Relaxed structures: ThPo2Br2

Films of ThPo2Br2 with (001) faces were cut to different thicknesses. Each has the bulk's composition, and bare surfaces. Indices refer to the conventional cell of the ordered crystal (C2/m). The in-plane lattice was held at the bulk's, and all atoms relaxed.

ThPo2Br2 (C2/m), relaxed in r2SCAN:
{"group": "C2/m", "cell": {"a": 7.425, "b": 14.328, "c": 7.95, "beta": 111.38}, "sites": [["Br", "8j", 0.222, 0.2158, 0.7704], ["Po", "4i", 0.1137, 0, 0.3448], ["Po", "4i", 0.1314, 0.5, 0.8621], ["Th", "4g", 0, 0.148, 0]]}

The (001) surface of ThPo2Br2 (C2/m), 6.7 Å film, relaxed in PBEsol:
10
Lattice="7.2237 0 0 -3.6119 7.179 0 0 0 18.0888" pbc="T T F"
Po 4.243 0 6.523
Br -0.884 3.064 7.392
Br 2.727 4.115 7.392
Po 1.752 0 8.007
Th 4.051 2.105 9.044
Th 0.439 5.074 9.044
Po 6.349 0 10.082
Br 1.762 3.064 10.697
Br -1.85 4.115 10.697
Po 3.858 0 11.565

The (001) surface of ThPo2Br2 (C2/m), 6.7 Å film, relaxed in r2SCAN:
10
Lattice="7.4359 0 0 -3.7179 7.1586 0 0 0 18.0888" pbc="T T F"
Po 4.307 0 6.478
Br -0.938 3.075 7.359
Br 2.78 4.084 7.359
Po 1.842 0 8.004
Th 4.17 2.106 9.044
Th 0.452 5.052 9.044
Po 6.498 0 10.085
Br 1.842 3.075 10.73
Br -1.876 4.084 10.73
Po 4.032 0 11.611

The (001) surface of ThPo2Br2 (C2/m), 20.2 Å film, relaxed in PBEsol:
30
Lattice="7.2237 0 0 -3.6119 7.179 0 0 0 31.5593" pbc="T T F"
Po 4.357 0 6.6
Br -0.843 3.095 7.398
Br 2.769 4.084 7.398
Po 1.816 0 8.078
Th 4.118 2.124 9.077
Th 0.506 5.055 9.077
Po 6.446 0 10.041
Br 1.809 3.045 10.711
Br -1.803 4.134 10.711
Po 3.905 0 11.644
Po 1.15 0 13.26
Br 3.152 3.093 14.118
Br -0.46 4.086 14.118
Po 5.748 0 14.889
Th 0.878 2.14 15.78
Th 4.49 5.039 15.78
Po 3.231 0 16.67
Br -1.397 3.093 17.442
Br 2.215 4.086 17.442
Po 0.605 0 18.299
Po 5.075 0 19.915
Br -0.054 3.045 20.848
Br 3.558 4.134 20.848
Po 2.533 0 21.518
Th 4.862 2.124 22.483
Th 1.25 5.055 22.483
Po 7.163 0 23.481
Br 2.599 3.095 24.161
Br -1.013 4.084 24.161
Po 4.622 0 24.959
